Relaxed crystal structures

AgAuF6 (Ia-3), relaxed in r2SCAN+rVV10:
{"group": "Ia-3", "cell": {"a": 9.38}, "sites": [["Au", "8a", 0, 0, 0], ["Ag", "8b", 0.25, 0.25, 0.25], ["F", "48e", 0.1542, 0.9351, 0.1218]]}

AgAuF6 (P42/mcm), relaxed in r2SCAN+rVV10:
{"group": "P4_2/mcm", "cell": {"a": 4.946, "c": 8.524}, "sites": [["Au", "2a", 0, 0, 0], ["Ag", "2d", 0.5, 0.5, 0.25], ["F", "4i", 0.2766, 0.2766, 0], ["F", "8o", 0.2076, 0.2076, 0.3472]]}

BaAuF (P4/nmm), relaxed in r2SCAN+rVV10:
{"group": "P4/nmm", "origin": 2, "cell": {"a": 4.184, "c": 8.155}, "sites": [["F", "2a", 0.75, 0.25, 0], ["Ba", "2c", 0.25, 0.25, 0.192], ["Au", "2c", 0.25, 0.25, 0.5917]]}

AgAuF6 (I41/acd), relaxed in r2SCAN+rVV10:
{"group": "I4_1/acd", "origin": 2, "cell": {"a": 9.227, "c": 19.817}, "sites": [["Ag", "8a", 0, 0.25, 0.375], ["Ag", "8b", 0, 0.25, 0.125], ["Au", "16e", 0.2518, 0, 0.25], ["F", "32g", 0.2528, 0.1405, 0.1782], ["F", "32g", 0.3988, 0.108, 0.3001], ["F", "32g", 0.1036, 0.109, 0.2981]]}

AgAuF6 (P21/c), relaxed in r2SCAN+rVV10:
{"group": "P2_1/n", "cell": {"a": 5.201, "b": 5.939, "c": 7.859, "beta": 92.37}, "sites": [["Au", "2a", 0, 0, 0], ["Ag", "2d", 0, 0, 0.5], ["F", "4e", 0.1376, 0.9663, 0.2328], ["F", "4e", 0.698, 0.8286, 0.0608], ["F", "4e", 0.8391, 0.2832, 0.0628]]}
